Relaxed structures: P63/mmc BaNiO3(11-20) on Fm-3m SrTe(100)

1 cell of BaNiO3(11-20) on 2 of SrTe(100), with [0001] along [011]; the film is strained by −0.9% and −2.9% in the plane and +1.4% along its normal. The learned potential PET-MAD placed the film on the substrate, for up to three pairs of terminations. DFT then relaxed up to 6 Å on each side of the interface, with the rest of the substrate held and the rest of the film rigid, and the same atoms of each slab alone.

The interface (16 Ba, 16 Ni, 48 O, 12 Sr and 12 Te atoms), relaxed in r2SCAN+rVV10:
104
Lattice="4.723 0 0 0 9.446 0 0 0 56" pbc="T T F"
Te 0.004 0.004 7.236
Te 0.004 4.727 7.236
Sr 2.368 2.364 7.362
Sr 2.368 7.087 7.362
Sr 0.007 0.005 10.578
Te 2.365 2.365 10.621
Sr 0.007 4.728 10.578
Te 2.365 7.089 10.621
Te 0 0 13.928
Sr 2.361 2.361 13.928
Te 0 4.723 13.928
Sr 2.361 7.085 13.928
Sr 0 0 17.267
Te 2.361 2.361 17.267
Sr 0 4.723 17.267
Te 2.361 7.085 17.267
Te 0.002 0.003 20.478
Sr 2.364 2.409 20.645
Sr 2.362 7.044 20.648
Te 0.002 4.727 20.723
Sr 0.001 0.006 23.596
Te 2.395 2.213 24.054
Te 2.332 7.25 24.067
Sr 0.011 4.726 24.368
O 1.185 4.056 26.44
O 3.601 5.432 26.44
Ba 1.286 1.758 27.624
Ni 2.393 4.745 27.64
Ba 3.548 7.727 27.618
O 3.576 3.294 27.687
Ni 0.032 4.743 27.674
O 1.209 6.192 27.691
O 1.239 4.008 28.924
O 3.548 5.48 28.924
O 3.611 0.722 29.111
O 1.25 8.766 29.111
Ni 0.069 0.021 30.377
Ni 2.431 0.021 30.379
O 1.251 1.456 30.388
Ba 3.599 3.193 30.445
Ba 1.227 6.297 30.445
O 3.611 8.033 30.387
O 3.613 0.72 31.633
O 1.25 8.77 31.634
O 1.233 4.039 32.031
O 3.595 5.45 32.031
Ba 1.234 1.592 33.288
O 3.594 3.311 33.291
Ni 0.053 4.745 33.288
Ni 2.414 4.744 33.288
O 1.235 6.178 33.287
Ba 3.596 7.898 33.289
O 1.233 4.039 34.546
O 3.596 5.452 34.546
O 3.595 0.727 34.879
O 1.233 8.762 34.879
Ni 0.053 0.022 36.137
Ni 2.414 0.021 36.137
O 1.235 1.455 36.135
Ba 3.596 3.175 36.137
Ba 1.234 6.315 36.136
O 3.594 8.034 36.139
O 3.596 0.729 37.394
O 1.233 8.762 37.394
O 1.233 4.039 37.727
O 3.595 5.45 37.727
Ba 1.234 1.592 38.984
O 3.594 3.311 38.987
Ni 0.053 4.745 38.985
Ni 2.414 4.744 38.985
O 1.235 6.178 38.983
Ba 3.596 7.898 38.985
O 1.233 4.039 40.242
O 3.596 5.452 40.242
O 3.595 0.727 40.575
O 1.233 8.762 40.575
Ni 0.053 0.022 41.833
Ni 2.414 0.021 41.833
O 1.235 1.455 41.831
Ba 3.596 3.175 41.833
Ba 1.234 6.315 41.832
O 3.594 8.034 41.835
O 3.596 0.729 43.09
O 1.233 8.762 43.09
O 1.235 4.045 43.52
O 3.596 5.443 43.52
Ba 1.236 1.557 44.666
Ba 3.59 7.931 44.667
O 3.595 3.303 44.766
Ni 0.053 4.745 44.777
Ni 2.415 4.745 44.777
O 1.235 6.186 44.763
O 1.234 4.035 46.055
O 3.596 5.455 46.054
O 3.586 0.755 46.217
O 1.225 8.732 46.215
Ba 3.598 2.961 47.431
Ba 1.224 6.529 47.434
Ni 0.042 0.022 47.523
Ni 2.403 0.021 47.523
O 1.225 1.486 47.48
O 3.584 8.002 47.482
O 3.584 0.73 48.706
O 1.221 8.759 48.706

The strained slab of P63/mmc BaNiO3(11-20) alone (16 Ba, 16 Ni and 48 O atoms), relaxed in r2SCAN+rVV10:
80
Lattice="4.723 0 0 0 9.446 0 0 0 35.84" pbc="T T F"
O 1.225 4.05 6.796
O 3.586 5.447 6.796
O 3.586 3.289 8.011
Ni 0.044 4.748 7.977
Ni 2.405 4.749 7.977
O 1.225 6.208 8.011
Ba 1.234 1.809 8.051
Ba 3.595 7.689 8.051
O 1.225 4.009 9.284
O 3.586 5.489 9.284
O 3.613 0.729 9.475
O 1.252 8.768 9.475
Ni 0.071 0.026 10.744
Ni 2.432 0.026 10.744
O 1.252 1.46 10.755
Ba 3.598 3.22 10.789
Ba 1.236 6.278 10.789
O 3.613 8.039 10.755
O 3.614 0.726 11.995
O 1.252 8.771 11.996
O 1.239 4.043 12.391
O 3.601 5.455 12.391
Ba 1.24 1.596 13.648
Ni 0.059 4.749 13.649
Ni 2.42 4.749 13.649
O 1.241 6.182 13.647
Ba 3.602 7.902 13.649
O 3.6 3.316 13.651
O 1.239 4.043 14.906
O 3.602 5.456 14.906
O 3.601 0.732 15.239
O 1.239 8.766 15.239
Ni 0.059 0.026 16.497
Ni 2.42 0.025 16.497
O 1.241 1.459 16.495
Ba 3.602 3.179 16.497
Ba 1.24 6.319 16.496
O 3.6 8.039 16.499
O 3.602 0.733 17.754
O 1.239 8.766 17.754
O 1.239 4.043 18.087
O 3.601 5.455 18.087
Ba 1.24 1.596 19.344
O 3.6 3.316 19.347
Ni 0.059 4.749 19.345
Ni 2.42 4.749 19.345
O 1.241 6.182 19.343
Ba 3.602 7.902 19.345
O 1.239 4.043 20.602
O 3.602 5.456 20.602
O 3.601 0.732 20.935
O 1.239 8.766 20.935
Ni 0.059 0.026 22.193
Ni 2.42 0.025 22.193
O 1.241 1.459 22.191
Ba 3.602 3.179 22.193
Ba 1.24 6.319 22.192
O 3.6 8.039 22.195
O 3.602 0.733 23.45
O 1.239 8.766 23.45
O 1.241 4.05 23.88
O 3.603 5.448 23.88
Ba 1.242 1.562 25.026
Ba 3.596 7.935 25.027
O 3.601 3.307 25.126
Ni 0.059 4.749 25.137
Ni 2.421 4.749 25.137
O 1.241 6.19 25.123
O 1.24 4.039 26.415
O 3.602 5.459 26.414
O 3.592 0.759 26.577
O 1.231 8.736 26.575
O 1.231 1.49 27.84
Ba 3.604 2.965 27.791
Ba 1.23 6.534 27.794
O 3.59 8.007 27.843
Ni 0.048 0.026 27.883
Ni 2.409 0.025 27.883
O 3.59 0.734 29.067
O 1.227 8.763 29.066
